Relaxed surfaces of PCuN2 (I-42d)

Miller indices refer to the conventional cell with roughly a = 4.5 Å, c = 7.6 Å. A slab's termination, or an adsorbate's site, needn't be the most stable one. Unless it was free, the lattice is the bulk crystal's, which may come from another functional.

A (213) slab (14 Cu, 28 N and 14 P atoms), relaxed in r2SCAN with the first 20 atoms held:
56
Lattice="4.9739 0 0 2.0002 9.7717 0 0 0 25.093" pbc="T T F"
P 2.974 2.446 10.544
P 5.461 3.973 10.938
N 2.398 7.487 11.002
Cu 2.974 5.5 11.332
Cu 5.461 7.027 11.725
N 4.549 8.912 11.793
N 0.062 0.154 12.055
N 2.885 1.783 12.051
P 2.974 8.554 12.119
P 3.46 0.31 12.513
N 5.372 3.824 12.577
Cu 0.973 1.837 12.906
Cu 3.46 3.364 13.3
N 2.549 5.249 13.368
N 5.036 6.263 13.629
N 2.885 7.892 13.625
P 5.947 4.891 13.693
P 3.46 6.418 14.087
N 3.372 0.161 14.151
Cu 5.947 7.946 14.481
N 1.723 0.409 7.192
N 2.129 3.035 7.232
N 4.221 1.489 7.355
Cu 5.359 3.553 7.495
P 2.633 1.635 7.766
P 0.303 0.424 7.855
Cu 2.399 4.727 7.943
N 4.299 5.016 7.871
N 1.559 6.387 8.643
P 4.913 6.043 8.925
N 4.049 7.438 8.935
N 6.817 9.021 8.857
P 2.493 7.539 9.324
N 2.484 1.347 9.45
Cu 4.899 9.108 9.654
Cu 0.527 0.967 10.096
N 4.553 2.788 10.264
N 2.058 3.803 10.514
N 4.885 5.462 10.53
N 0.556 1.614 14.887
Cu 3.41 9.484 14.904
N 3.052 2.631 15.195
N 0.91 4.257 15.218
P 3.958 1.246 15.259
N 3.363 6.239 15.725
P 1.47 2.771 15.758
Cu 3.952 4.297 15.942
Cu 1.393 5.93 16.27
N 5.511 7.684 16.472
N 3.802 0.572 16.773
N 3.026 8.747 16.754
P 3.916 7.279 16.998
N 1.443 2.663 17.343
Cu 1.862 0.695 17.372
P 6.397 8.832 17.411
Cu 4.728 2.005 17.721
